Relaxed point defects in NbAsRu (F-43m)

Each is one defect in a periodic cell, named by the atoms that it adds and removes. Nearby atoms may have rearranged, and its site needn't be the most stable one. Unless it was free, the lattice is the bulk crystal's, which may come from another functional.

As in place of one Ru atom (As17Nb16Ru15, charge +1), loosely relaxed in r2SCAN:
48
Lattice="-5.9351 5.9351 -5.9351 5.9351 5.9351 -5.9351 -5.9351 -5.9351 -5.9351" pbc="T T T"
As -5.076 6.723 -15.606
As -6.43 5.433 -14.329
Ru -7.427 1.503 -13.365
Ru -4.37 4.423 -13.336
As -8.866 0.046 -11.903
As -2.937 0.024 -11.892
As -5.944 2.972 -11.873
Nb -2.948 2.981 -11.893
As -2.959 5.972 -11.884
Ru -4.445 1.504 -10.413
Ru -1.477 4.496 -10.408
As -8.868 3 -8.951
Nb 0.05 3.049 -8.972
As -2.969 -2.951 -8.906
Nb -8.8 -0.035 -8.869
As -5.913 0.026 -8.923
Nb -3.056 0.032 -8.932
Nb -5.914 2.998 -8.922
As -2.945 2.999 -8.927
Nb -2.957 5.965 -8.94
As 0.006 5.971 -8.927
Nb 0.007 8.822 -8.923
Ru -4.451 4.497 -7.462
Ru 1.486 4.488 -7.466
Ru -4.442 -1.482 -7.428
Ru -7.377 1.507 -7.441
Ru -1.524 1.561 -7.408
Nb -5.863 -5.85 -6.016
As -5.934 -2.912 -5.988
Nb -5.916 0.034 -5.964
Nb -2.954 3.011 -5.975
As 0.024 2.982 -5.979
Nb 2.989 3.005 -5.981
Nb 0.021 5.952 -5.968
As -2.971 0.007 -5.946
Nb -0.002 0.015 -5.859
As -5.915 3.023 -5.944
Nb -3.101 -3.072 -5.838
Ru -1.496 -1.481 -4.479
Ru -4.437 1.507 -4.489
Ru 1.5 1.518 -4.482
Ru 4.42 4.438 -4.523
Ru -1.444 4.47 -4.477
Nb -2.956 0.028 -3
As 0.006 0.026 -3.004
As -2.955 2.983 -3.001
Nb 0.019 2.993 -3.009
Ru -1.471 1.495 -1.534

As in place of one Ru atom (As17Nb16Ru15, charge +3), relaxed in r2SCAN:
48
Lattice="-5.9351 5.9351 -5.9351 5.9351 5.9351 -5.9351 -5.9351 -5.9351 -5.9351" pbc="T T T"
As -8.884 2.95 -14.783
Ru -7.346 1.507 -13.357
Ru -4.441 4.535 -13.445
As -0.192 3.119 -12.024
As -5.892 2.995 -11.897
Nb -3.024 2.987 -11.899
Nb -5.901 5.956 -11.867
As -2.947 5.953 -11.92
Nb -2.951 8.872 -11.885
Nb -8.889 2.745 -11.653
Ru -7.347 -1.481 -10.367
Ru -4.434 1.48 -10.393
As 0.978 1.475 -10.395
Ru -7.344 4.443 -10.418
Ru -1.505 4.452 -10.393
Ru -4.409 7.417 -10.395
Nb -8.898 0.219 -9.126
As -8.882 -2.914 -8.918
As -5.894 -0.029 -8.874
Nb -3.024 -0.028 -8.884
Nb -5.866 2.973 -8.899
As -2.994 2.975 -8.894
As -5.905 5.946 -8.926
Nb -2.949 5.964 -8.901
As 0.032 5.957 -8.915
Nb 0.033 8.891 -8.931
As -0.197 -0.153 -8.752
As -8.704 3.025 -8.848
Nb -0.143 3.071 -8.803
Ru -7.346 1.455 -7.434
Ru -1.507 1.481 -7.422
Ru 1.501 4.43 -7.445
Ru -4.435 4.476 -7.398
Ru 4.431 7.419 -7.433
Ru -4.444 -1.571 -7.34
Nb 5.785 5.821 -6.051
As -2.765 5.888 -5.985
As -2.948 -0.052 -5.916
Nb -5.902 0.01 -5.918
As -5.908 2.943 -5.924
Nb -2.95 2.976 -5.91
As 0.03 2.955 -5.913
Nb 0.063 5.924 -5.949
As 2.941 5.929 -5.94
Ru -4.409 1.483 -4.457
Ru 4.428 4.439 -4.456
Nb -2.949 -0.007 -3.001
Nb 0.032 2.943 -2.985

As in place of one Ru atom (As17Nb16Ru15, charge -1, atomic moments summing to 1.7 μB), loosely relaxed in r2SCAN:
48
Lattice="-5.9351 5.9351 -5.9351 5.9351 5.9351 -5.9351 -5.9351 -5.9351 -5.9351" pbc="T T T"
Ru -7.414 1.498 -13.359
Ru -4.403 4.426 -13.333
As -8.865 0.047 -11.886
As -2.932 0.026 -11.881
As -5.945 2.966 -11.863
Nb -2.953 2.999 -11.906
As -2.967 5.972 -11.909
Ru -4.437 1.495 -10.4
Ru -1.487 4.515 -10.42
As 0.859 0.865 -9.78
Nb 0.035 3.067 -8.964
As -2.977 -2.971 -8.889
As -8.899 -2.919 -8.931
Nb -8.81 0.03 -8.937
As -5.914 0.015 -8.91
Nb -3.046 0.013 -8.915
As -8.873 2.986 -8.943
Nb -5.904 2.997 -8.917
As -2.931 2.984 -8.926
Nb -2.947 5.958 -8.934
As 0.014 5.971 -8.921
Nb -0.002 8.838 -8.915
As -0.46 -0.442 -8.452
Ru -4.43 4.475 -7.471
Ru -4.444 -1.487 -7.416
Ru -7.361 1.512 -7.434
Ru -1.529 1.543 -7.386
Ru 1.507 4.501 -7.447
As -5.922 -2.93 -5.963
Nb -5.92 0.034 -5.968
Nb -2.941 3.007 -5.969
As 0.027 2.978 -5.983
Nb 2.993 2.997 -5.977
Nb 0.03 5.95 -5.968
As -2.975 -0.004 -5.925
Nb -0.007 0.004 -5.871
As -5.912 3.022 -5.942
Nb -3.125 -3.104 -5.799
Ru -1.491 -1.491 -4.47
Ru -4.44 1.512 -4.478
Ru 1.492 1.505 -4.481
Ru 4.405 4.412 -4.511
Ru -1.424 4.46 -4.481
Nb -2.947 0.026 -2.993
As 0.011 0.021 -3.001
Nb 0.013 2.996 -3.004
Ru -1.487 1.512 -1.549
Nb 0.02 0.042 -0.106

As in place of one Ru atom (As17Nb16Ru15, charge -3), loosely relaxed in r2SCAN:
48
Lattice="-5.9351 5.9351 -5.9351 5.9351 5.9351 -5.9351 -5.9351 -5.9351 -5.9351" pbc="T T T"
As -6.313 5.505 -14.393
Ru -4.433 4.406 -13.31
Nb -5.9 0.039 -11.903
As -2.897 0.033 -11.869
As -6.017 2.957 -11.855
Nb -2.944 2.997 -11.904
As -2.965 5.967 -11.924
Ru -4.414 1.504 -10.409
Ru -1.475 4.52 -10.423
Ru -7.366 4.498 -10.337
As 0.824 0.951 -9.868
Nb -8.843 0.082 -8.991
Nb 0.084 3.122 -9.003
Nb -2.934 5.973 -8.95
As -8.9 -2.906 -8.928
As -5.928 0.038 -8.937
Nb -3.022 0.015 -8.917
Nb -5.9 2.996 -8.94
As -2.899 2.971 -8.928
As 0.038 5.977 -8.938
Nb 0.013 8.835 -8.915
As -2.973 -2.966 -8.817
Ru -4.51 -1.427 -7.483
Ru -4.419 4.458 -7.492
Ru -1.421 7.37 -7.48
Ru -7.381 1.507 -7.443
Ru -1.514 1.493 -7.385
Ru 1.519 4.522 -7.431
As -5.947 -2.864 -6.039
Nb -5.909 0.046 -5.985
As -5.918 3.04 -5.95
Nb -2.937 2.978 -5.982
As 0.02 2.99 -5.999
Nb 3.002 3.014 -5.95
As -2.881 5.926 -6.03
As -2.978 -0.085 -5.927
Nb 0.009 0.008 -5.862
Nb -3.586 -3.568 -5.33
Ru -4.431 1.523 -4.497
Ru 1.508 1.528 -4.49
Ru 4.426 4.425 -4.466
Ru -1.449 4.474 -4.479
As -2.885 -2.878 -2.951
Nb -2.935 0.041 -3.009
As 0.032 0.034 -3.014
Nb 0.023 3.014 -3.021
Ru -1.474 1.515 -1.562
Nb 0.091 0.098 -0.167

As in place of one Ru atom (As17Nb16Ru15, charge -5), loosely relaxed in r2SCAN:
48
Lattice="-5.9351 5.9351 -5.9351 5.9351 5.9351 -5.9351 -5.9351 -5.9351 -5.9351" pbc="T T T"
As -6.629 5.221 -14.129
Ru -4.377 4.43 -13.333
As -2.886 0.064 -11.884
As -6.001 2.97 -11.87
Nb -2.947 3.029 -11.933
As -2.963 5.995 -11.945
Ru -4.429 1.527 -10.432
Ru -1.471 4.522 -10.443
As 0.721 0.756 -9.651
Nb 0.154 3.087 -9.07
As -8.898 -2.887 -8.953
Nb -8.825 0.119 -9.026
As -2.887 2.986 -8.96
Nb -2.932 5.972 -8.966
As 0.038 5.959 -8.953
As -2.965 -2.952 -8.855
As -5.926 0.047 -8.948
Nb -3.036 0.036 -8.935
Nb -5.889 3.01 -8.942
Nb 0.005 8.819 -8.92
Ru -4.52 -1.414 -7.495
Ru -7.359 1.526 -7.451
Ru -4.406 4.473 -7.494
Ru -1.414 7.352 -7.497
Ru -1.511 1.563 -7.403
Ru 1.529 4.529 -7.446
Nb -5.767 -5.762 -6.055
As -5.936 -2.869 -6.033
Nb -5.897 0.049 -5.992
Nb -2.915 2.988 -5.997
As 0.046 2.99 -6.018
Nb 3.022 3.029 -5.964
As -5.894 3.059 -5.952
As -2.883 5.927 -6.029
Nb 0.045 5.977 -5.982
As -2.968 -0.052 -5.94
Nb -0.002 0.009 -5.859
Nb -3.673 -3.661 -5.236
Ru -4.416 1.518 -4.507
Ru 1.515 1.533 -4.488
Ru 4.429 4.443 -4.54
Ru -1.427 4.479 -4.498
Ru -1.42 -1.418 -4.386
As -2.885 -2.876 -2.953
As 0.034 0.045 -2.994
Nb -2.929 0.06 -3.007
Nb 0.034 3.018 -3.023
Ru -1.465 1.536 -1.559

As in place of one Ru atom (As17Nb16Ru15, charge +2, atomic moments summing to 0.8 μB), relaxed in r2SCAN:
48
Lattice="-5.9351 5.9351 -5.9351 5.9351 5.9351 -5.9351 -5.9351 -5.9351 -5.9351" pbc="T T T"
As -8.883 2.951 -14.783
Ru -7.351 1.506 -13.351
Ru -4.431 4.516 -13.429
As -0.176 3.131 -12.035
As -5.892 2.991 -11.894
Nb -3.013 2.992 -11.905
Nb -5.904 5.946 -11.865
As -2.948 5.949 -11.921
Nb -2.948 8.872 -11.887
Nb -8.899 2.751 -11.659
Ru -7.35 -1.476 -10.367
Ru -4.425 1.48 -10.394
As 0.946 1.486 -10.388
Ru -7.348 4.438 -10.419
Ru -1.506 4.465 -10.385
Ru -4.411 7.416 -10.395
Ru -1.506 10.362 -10.4
Nb -8.909 0.22 -9.128
As -8.882 -2.915 -8.916
As -5.894 -0.027 -8.877
Nb -3.013 -0.032 -8.881
As -8.718 3.02 -8.852
Nb -5.867 2.97 -8.903
As -2.99 2.971 -8.897
As -5.905 5.943 -8.924
Nb -2.948 5.961 -8.9
As 0.033 5.956 -8.913
Nb 0.031 8.887 -8.922
Nb -0.147 3.075 -8.797
As -0.178 -0.163 -8.742
Ru -4.432 -1.555 -7.358
Ru -7.348 1.454 -7.438
Ru -1.51 1.489 -7.408
Ru 1.504 4.434 -7.44
Ru -4.435 4.47 -7.404
Nb 5.79 5.826 -6.046
As -2.782 5.89 -5.98
As -2.949 -0.052 -5.919
Nb -5.905 0.012 -5.926
As -5.907 2.945 -5.926
Nb -2.949 2.976 -5.912
As 0.031 2.955 -5.913
Nb 0.064 5.927 -5.945
As 2.949 5.931 -5.937
Ru -4.41 1.482 -4.457
Nb -2.947 -0.01 -3
Nb 0.03 2.951 -2.989
Ru -1.503 1.474 -1.51

As in place of one Ru atom (As17Nb16Ru15, charge -2, atomic moments summing to 0.8 μB), loosely relaxed in r2SCAN:
48
Lattice="-5.9351 5.9351 -5.9351 5.9351 5.9351 -5.9351 -5.9351 -5.9351 -5.9351" pbc="T T T"
As -6.292 5.528 -14.425
Ru -4.425 4.413 -13.319
Nb -5.908 0.038 -11.902
As -2.91 0.03 -11.873
As -6.021 2.965 -11.863
Nb -2.941 2.991 -11.898
As -2.964 5.965 -11.914
Nb -9.42 2.401 -11.306
Ru -7.386 -1.461 -10.405
Ru -4.425 1.506 -10.412
Ru -1.473 4.512 -10.419
As 0.859 0.99 -9.888
Nb -8.856 0.061 -8.967
Nb 0.062 3.124 -8.982
Nb -2.945 5.971 -8.95
As -8.899 -2.918 -8.926
As -5.919 0.032 -8.93
Nb -3.02 0.014 -8.918
Nb -5.906 2.996 -8.939
As -2.914 2.975 -8.926
As -8.808 3.059 -8.875
As 0.029 5.983 -8.935
Nb 0.009 8.84 -8.917
As -2.977 -2.957 -8.834
Ru -4.492 -1.444 -7.46
Ru -4.432 4.462 -7.486
Ru -1.443 7.383 -7.478
Ru -7.381 1.499 -7.444
Ru -1.515 1.494 -7.392
Ru 1.51 4.516 -7.433
As -5.925 -2.873 -6.029
Nb -5.911 0.039 -5.978
Nb -2.943 2.975 -5.98
As 0.018 2.987 -5.992
Nb 2.995 3.011 -5.951
As -2.871 5.909 -6.033
As -2.979 -0.065 -5.937
Nb 0.005 0.01 -5.872
As -5.92 3.031 -5.947
Ru -4.429 1.516 -4.493
Ru 1.507 1.524 -4.489
Ru 4.425 4.429 -4.468
Ru -1.455 -1.438 -4.419
Nb -2.943 0.04 -3.005
As 0.022 0.031 -3.018
Nb 0.023 3.009 -3.013
Ru -1.469 1.511 -1.553
Nb 0.072 0.083 -0.155

As in place of one Ru atom (As17Nb16Ru15, charge -4, atomic moments summing to 0.8 μB), loosely relaxed in r2SCAN:
48
Lattice="-5.9351 5.9351 -5.9351 5.9351 5.9351 -5.9351 -5.9351 -5.9351 -5.9351" pbc="T T T"
As -6.452 5.4 -14.304
Ru -4.414 4.41 -13.316
As -2.893 0.049 -11.876
As -6.02 2.963 -11.862
Nb -2.949 3.012 -11.919
As -2.967 5.98 -11.941
Ru -4.424 1.515 -10.42
Ru -1.477 4.52 -10.437
As 0.813 0.845 -9.735
Nb -8.798 0.104 -9.012
Nb 0.123 3.109 -9.038
Nb -2.935 5.972 -8.96
As -8.901 -2.892 -8.94
As -5.921 0.04 -8.941
Nb -3.042 0.023 -8.925
Nb -5.894 3.006 -8.94
As -2.895 2.979 -8.946
As 0.034 5.969 -8.948
Nb 0.003 8.825 -8.915
As -2.971 -2.961 -8.834
Ru -4.52 -1.422 -7.489
Ru -4.417 4.47 -7.493
Ru -1.422 7.361 -7.489
Ru -7.359 1.518 -7.445
Ru -1.529 1.531 -7.389
Ru 1.521 4.527 -7.442
Nb -5.798 -5.793 -6.072
As -5.94 -2.874 -6.03
Nb -5.902 0.045 -5.986
Nb -2.929 2.986 -5.987
As 0.032 2.984 -6.014
Nb 3.008 3.018 -5.961
As -2.882 5.924 -6.03
Nb 0.038 5.975 -5.979
As -2.975 -0.072 -5.933
Nb -0.003 0.006 -5.861
As -5.906 3.053 -5.947
Nb -3.626 -3.618 -5.277
Ru -4.426 1.522 -4.496
Ru 1.508 1.524 -4.494
Ru 4.412 4.425 -4.507
Ru -1.428 4.472 -4.492
Ru -1.427 -1.424 -4.393
As 0.03 0.042 -3.002
Nb -2.934 0.052 -3.006
Nb 0.03 3.011 -3.021
As -2.882 -2.874 -2.948
Ru -1.472 1.526 -1.557

One interstitial Nb atom (As36Nb37Ru36, charge +5), relaxed in r2SCAN:
109
Lattice="0 -5.9351 11.8702 11.8702 0 5.9351 -5.9351 11.8702 0" pbc="T T T"
As -2.967 5.935 0.034
Ru 1.477 1.49 1.482
Ru -1.478 4.454 1.485
As -0.002 0.003 2.934
Nb 0.006 2.965 2.949
Nb 2.979 0.007 2.96
As 5.932 -0.003 2.973
As 2.966 2.964 2.963
Nb -2.957 5.947 2.968
As -0.01 5.94 2.977
Nb 2.958 5.929 2.974
As -2.958 8.897 2.974
Nb 0.003 8.904 2.981
Ru 1.497 -1.495 4.44
Ru 1.493 4.464 4.442
Ru 4.448 7.42 4.448
Ru -1.484 1.49 4.477
Ru 4.448 1.492 4.452
Ru -1.479 7.422 4.468
Ru 1.482 10.388 4.452
Nb 0.098 -0.09 5.841
As 3.004 0.006 5.938
Nb 5.948 -0.002 5.935
As 8.907 -0.003 5.925
As 0.055 3.036 5.878
Nb 2.985 2.964 5.939
As 5.938 2.956 5.941
Nb 8.913 2.953 5.936
As 2.967 5.94 5.944
Nb 5.928 5.938 5.943
As -2.965 5.966 5.946
Nb 0.006 5.956 5.947
Nb -2.948 8.902 5.949
As 0.003 8.915 5.943
Nb 2.969 8.905 5.934
As 5.928 8.896 5.935
Ru 4.454 -1.469 7.425
Nb -1.488 1.477 7.416
Ru 1.457 1.485 7.421
Ru 7.433 1.482 7.419
Ru -1.484 4.429 7.426
Ru 4.451 4.445 7.413
Ru -4.452 7.421 7.428
Ru 1.482 7.427 7.419
Ru 7.424 7.426 7.417
Ru 4.45 10.392 7.417
Nb -0.001 -2.99 8.902
As 2.971 -2.96 8.898
Nb 5.942 -2.956 8.91
Nb 2.988 0.001 8.904
As 5.943 0.009 8.902
Nb 8.913 -0.002 8.883
As 2.996 2.966 8.905
Nb 5.936 2.96 8.894
As 8.909 2.966 8.871
Nb 2.977 5.945 8.899
As 5.929 5.941 8.894
Nb -2.962 5.955 8.91
As -0.005 5.975 8.904
As 2.974 8.903 8.898
Nb 5.934 8.896 8.893
As 0.056 -0.06 8.968
As -3.029 3.032 8.964
Nb 0.095 3.061 9.003
Ru 1.491 -1.492 10.396
Ru 7.41 -1.494 10.379
Ru -1.485 1.486 10.363
Ru 4.451 1.479 10.388
Ru -4.465 4.464 10.397
Ru 1.495 4.472 10.403
Ru 7.404 4.469 10.372
Ru -1.492 7.429 10.384
Ru 4.45 7.421 10.388
As 8.841 -0.066 11.809
Nb 8.811 3.062 11.778
As -0.009 -2.973 11.864
Nb 2.962 -2.963 11.868
As 5.926 -2.967 11.876
Nb 8.903 -2.995 11.875
Nb 0.001 -0.001 11.892
As 2.959 0.006 11.876
Nb 5.917 -0.002 11.877
Nb -2.963 2.969 11.889
As -0.007 2.965 11.907
Nb 2.966 2.959 11.885
As 5.901 2.962 11.874
Nb -5.93 5.929 11.861
As -2.964 5.942 11.873
Nb -0.009 5.947 11.882
As 2.971 5.937 11.883
Nb 5.926 5.936 11.878
As 5.932 8.872 11.875
Ru 4.446 -1.477 13.348
Ru 7.41 -4.45 13.354
Ru 10.386 -1.458 13.354
Ru 1.473 1.48 13.357
Ru 7.442 1.487 13.353
Ru 4.448 4.441 13.358
Ru -1.492 4.452 13.355
Nb 5.922 -2.976 14.832
As 8.903 -3.003 14.831
As 5.898 0 14.836
As 2.955 2.962 14.842
Nb 5.912 2.96 14.842
Nb 2.963 5.923 14.842
As 5.928 5.927 14.83
Nb 8.81 -0.091 14.934
Ru 10.391 -4.452 16.312
Ru 7.406 -1.496 16.333

One interstitial Ru atom (As36Nb36Ru37, charge +2), relaxed in r2SCAN:
109
Lattice="0 -5.9351 11.8702 11.8702 0 5.9351 -5.9351 11.8702 0" pbc="T T T"
Ru 1.477 1.488 1.497
Ru -1.482 4.455 1.482
As -0.009 0.004 2.966
Nb 2.979 -0.009 2.959
Nb 0.004 2.973 2.969
As 2.974 2.97 2.962
Nb -2.967 5.942 2.955
As 0.004 5.941 2.958
As -2.95 8.887 2.95
Nb 0.005 8.9 2.965
As 0 11.869 2.967
Ru 1.514 -1.518 4.418
Ru 1.508 4.476 4.424
Ru 4.458 7.429 4.442
Ru 1.483 10.389 4.449
Ru -1.486 1.487 4.502
Ru 4.443 1.48 4.453
Ru -1.478 7.41 4.453
Nb 0.066 -0.068 5.867
As 2.966 0.002 5.938
Nb 5.936 -0.005 5.937
As 8.899 0 5.933
As 0.064 3.031 5.869
Nb 2.966 2.967 5.928
Nb 8.899 2.956 5.947
As -2.964 5.938 5.939
Nb 0.008 5.931 5.93
As 2.971 5.944 5.927
Nb 5.925 5.931 5.94
Nb -2.955 8.889 5.93
As -0.002 8.903 5.93
Nb 2.97 8.901 5.934
As 5.925 8.908 5.938
Nb 11.856 0.014 5.952
As 5.918 2.948 5.95
Ru 4.44 -1.48 7.415
Ru -1.486 1.482 7.416
Ru 1.43 1.483 7.417
Ru 7.423 1.478 7.429
Ru -1.485 4.402 7.418
Ru 4.435 4.447 7.416
Ru -4.452 7.42 7.422
Ru 1.476 7.413 7.409
Ru 7.423 7.423 7.402
Ru 4.442 10.395 7.424
Nb 0.007 -2.97 8.909
As 2.97 -2.974 8.904
Nb 2.969 -0.006 8.907
As 5.925 -0.006 8.896
Nb 8.899 -0.007 8.907
As 2.968 2.957 8.896
Nb 5.927 2.969 8.896
As 8.908 2.962 8.899
Nb -2.97 5.933 8.906
As -0.005 5.934 8.894
Nb 2.977 5.946 8.906
As 5.917 5.951 8.885
Nb -0.012 8.885 8.887
As 2.959 8.896 8.893
Nb 5.941 8.896 8.891
As 0.064 -0.068 8.966
As -3.033 3.032 8.965
Nb 0.071 3.031 8.969
Ru -1.484 1.485 10.329
Ru 1.507 -1.505 10.41
Ru 7.393 -1.506 10.363
Ru 4.451 1.483 10.385
Ru -4.474 4.479 10.41
Ru 1.517 4.484 10.415
Ru 7.386 4.487 10.352
Ru -1.487 7.407 10.38
Ru 4.449 7.436 10.391
As 8.838 -0.066 11.805
Nb 8.838 3.036 11.804
As 0.001 -2.971 11.876
Nb 2.985 -2.985 11.886
As 5.929 -2.977 11.866
Nb 8.902 -2.965 11.872
As 11.867 -2.97 11.878
As -2.961 0.003 11.869
Nb 0.007 -0.004 11.868
As 2.973 -0.002 11.872
Nb 5.94 -0.005 11.865
Nb -2.967 2.972 11.866
As -0.005 2.961 11.868
Nb 2.982 2.971 11.879
As 5.931 2.961 11.874
As -2.972 5.939 11.877
Nb 0.011 5.943 11.881
As 2.981 5.949 11.887
Nb 5.93 5.945 11.869
Ru 4.463 -1.476 13.349
Ru 1.48 1.489 13.341
Ru -1.478 4.449 13.343
Ru 7.423 -4.44 13.359
Ru 10.388 -1.431 13.356
Ru 7.469 1.487 13.351
Ru 4.461 4.449 13.359
Nb 5.929 -2.979 14.845
As 8.907 -2.969 14.835
Nb 2.986 0.016 14.821
As 5.933 0.007 14.831
As 2.965 2.97 14.835
Nb 5.941 2.973 14.842
Nb 2.972 5.936 14.841
As 5.928 5.943 14.842
Nb 8.835 -0.068 14.902
Ru 10.384 -4.439 16.32
Ru 7.386 -1.515 16.354

One interstitial Ru atom (As36Nb36Ru37, charge +3, atomic moments summing to 0.9 μB), loosely relaxed in r2SCAN:
109
Lattice="0 -5.9351 11.8702 11.8702 0 5.9351 -5.9351 11.8702 0" pbc="T T T"
As -2.958 5.941 0.01
Ru 1.476 1.489 1.495
Ru -1.479 4.451 1.48
As -0.01 0.003 2.96
Nb 2.98 -0.007 2.962
As 5.936 -0.001 2.967
Nb 0.003 2.969 2.96
As 2.974 2.965 2.963
Nb -2.965 5.942 2.958
As -0.003 5.939 2.962
As -2.95 8.887 2.953
Nb 0.007 8.901 2.967
Ru 1.511 -1.516 4.42
Ru 1.503 4.468 4.43
Ru 4.456 7.424 4.442
Ru 1.484 10.387 4.449
Ru -1.486 1.487 4.499
Ru 4.45 1.486 4.455
Ru -1.475 7.411 4.458
Nb 0.071 -0.069 5.861
As 2.972 0.003 5.936
Nb 5.939 -0.004 5.937
As 8.9 0 5.931
Nb 11.855 0.011 5.95
As 0.053 3.025 5.874
Nb 2.974 2.963 5.934
As 5.928 2.953 5.947
Nb 8.905 2.957 5.944
As -2.965 5.942 5.942
Nb 0.003 5.937 5.938
As 2.97 5.94 5.935
Nb 5.926 5.934 5.94
Nb -2.955 8.892 5.932
As -0.002 8.907 5.933
Nb 2.969 8.901 5.933
As 5.924 8.908 5.936
Ru 4.442 -1.477 7.415
Ru -1.471 1.489 7.411
Ru 1.432 1.485 7.417
Ru 7.426 1.481 7.425
Ru -1.484 4.401 7.419
Ru 4.441 4.441 7.411
Ru -4.454 7.421 7.422
Ru 1.473 7.413 7.408
Ru 7.423 7.422 7.403
Ru 4.442 10.392 7.424
Nb 0.005 -2.97 8.905
As 2.971 -2.973 8.901
Nb 2.971 -0.004 8.905
As 5.928 -0.004 8.895
Nb 8.899 -0.009 8.904
As 2.972 2.959 8.901
Nb 5.932 2.966 8.896
As 8.908 2.962 8.894
Nb -2.97 5.934 8.906
As -0.006 5.936 8.898
Nb 2.977 5.944 8.906
As 5.92 5.949 8.886
Nb -0.012 8.886 8.889
As 2.958 8.895 8.893
Nb 5.94 8.896 8.89
As 0.062 -0.067 8.966
As -3.031 3.031 8.965
Nb 0.075 3.035 8.976
Ru -1.487 1.482 10.329
Ru 1.507 -1.505 10.406
Ru 7.394 -1.506 10.363
Ru 4.453 1.482 10.384
Ru -4.474 4.478 10.409
Ru 1.516 4.483 10.415
Ru 7.391 4.483 10.355
Ru -1.488 7.408 10.38
Ru 4.449 7.434 10.39
As 8.836 -0.068 11.802
Nb 8.836 3.039 11.8
As 0.001 -2.972 11.87
Nb 2.981 -2.981 11.883
As 5.928 -2.976 11.863
Nb 8.901 -2.966 11.871
As 11.863 -2.969 11.878
Nb 0.009 -0.005 11.871
As 2.972 -0.001 11.873
Nb 5.94 -0.005 11.866
Nb -2.968 2.976 11.869
As -0.006 2.96 11.871
Nb 2.981 2.969 11.881
As 5.931 2.959 11.875
As -2.971 5.94 11.878
Nb 0.008 5.942 11.882
As 2.981 5.948 11.887
Nb 5.929 5.944 11.87
Ru 1.48 1.485 13.345
Ru -1.48 4.448 13.345
Ru 7.421 -4.44 13.357
Ru 4.461 -1.476 13.351
Ru 10.386 -1.424 13.356
Ru 7.476 1.484 13.354
Ru 4.462 4.445 13.359
Nb 5.931 -2.975 14.837
As 8.911 -2.976 14.829
Nb 2.976 0.007 14.83
As 5.924 0.008 14.829
As 2.965 2.968 14.835
Nb 5.94 2.973 14.844
Nb 2.971 5.933 14.84
As 5.928 5.941 14.84
Nb 8.835 -0.066 14.905
Ru 10.385 -4.441 16.317
Ru 7.399 -1.504 16.342

One interstitial Ru atom (As36Nb36Ru37, charge +4), loosely relaxed in r2SCAN:
109
Lattice="0 -5.9351 11.8702 11.8702 0 5.9351 -5.9351 11.8702 0" pbc="T T T"
As -2.961 5.94 0.013
Ru 1.475 1.489 1.492
Ru -1.48 4.449 1.48
As -0.012 0.004 2.957
Nb 2.978 -0.003 2.963
As 5.935 -0.001 2.968
Nb 0.002 2.969 2.958
As 2.972 2.965 2.961
Nb -2.965 5.943 2.96
As -0.006 5.939 2.964
As -2.953 8.888 2.959
Nb 0.007 8.903 2.969
Ru 1.505 -1.511 4.424
Ru 1.501 4.464 4.43
Ru 4.455 7.422 4.44
Ru 1.483 10.385 4.449
Ru -1.486 1.488 4.501
Ru 4.45 1.49 4.452
Ru -1.477 7.414 4.46
Nb 0.072 -0.067 5.86
As 2.977 0.006 5.935
Nb 5.94 -0.004 5.936
As 8.9 -0.001 5.93
Nb 11.856 0.006 5.945
As 0.045 3.024 5.877
Nb 2.974 2.965 5.935
As 5.927 2.953 5.947
Nb 8.907 2.957 5.942
As -2.965 5.945 5.943
Nb 0.002 5.938 5.94
As 2.969 5.94 5.936
Nb 5.926 5.935 5.94
Nb -2.955 8.895 5.936
As -0.004 8.907 5.935
Nb 2.968 8.902 5.932
As 5.924 8.905 5.936
Ru 4.443 -1.475 7.415
Ru -1.469 1.487 7.421
Ru 1.433 1.486 7.416
Ru 7.427 1.482 7.423
Ru -1.484 4.4 7.419
Ru 4.445 4.439 7.409
Ru -4.455 7.421 7.423
Ru 1.472 7.413 7.407
Ru 7.422 7.424 7.406
Ru 4.442 10.391 7.422
Nb 0.002 -2.972 8.903
As 2.969 -2.97 8.898
Nb 2.973 0.001 8.902
As 5.929 -0.003 8.895
Nb 8.898 -0.009 8.903
As 2.972 2.963 8.903
Nb 5.934 2.965 8.897
As 8.907 2.961 8.893
Nb -2.969 5.937 8.905
As -0.008 5.938 8.9
Nb 2.976 5.944 8.904
As 5.921 5.948 8.888
Nb -0.012 8.888 8.89
As 2.956 8.895 8.894
Nb 5.936 8.899 8.891
As 0.055 -0.062 8.963
As -3.027 3.029 8.959
Nb 0.076 3.036 8.98
Ru -1.489 1.482 10.332
Ru 1.502 -1.502 10.403
Ru 7.394 -1.506 10.364
Ru 4.453 1.48 10.382
Ru -4.475 4.474 10.406
Ru 1.514 4.484 10.415
Ru 7.394 4.479 10.359
Ru -1.493 7.41 10.38
Ru 4.449 7.432 10.388
As 8.836 -0.067 11.8
Nb 8.834 3.039 11.8
As -0.003 -2.972 11.868
Nb 2.973 -2.976 11.877
As 5.926 -2.975 11.861
Nb 8.9 -2.966 11.869
As 11.86 -2.973 11.878
Nb 0.005 -0.003 11.874
As 2.969 0.003 11.871
Nb 5.938 -0.004 11.866
Nb -2.968 2.975 11.872
As -0.007 2.962 11.874
Nb 2.978 2.968 11.879
As 5.928 2.959 11.873
As -2.97 5.94 11.877
Nb 0.003 5.943 11.882
As 2.98 5.948 11.887
Nb 5.927 5.943 11.872
Ru 4.456 -1.476 13.348
Ru 1.478 1.484 13.345
Ru -1.485 4.445 13.349
Ru 7.418 -4.44 13.355
Ru 10.386 -1.424 13.354
Ru 7.476 1.485 13.353
Ru 4.458 4.443 13.359
Nb 5.93 -2.97 14.831
As 8.912 -2.978 14.825
Nb 2.971 0.004 14.831
As 5.92 0.008 14.827
As 2.964 2.967 14.835
Nb 5.934 2.972 14.841
Nb 2.969 5.932 14.839
As 5.926 5.938 14.836
Nb 8.831 -0.064 14.905
Ru 10.386 -4.443 16.315
Ru 7.4 -1.505 16.337
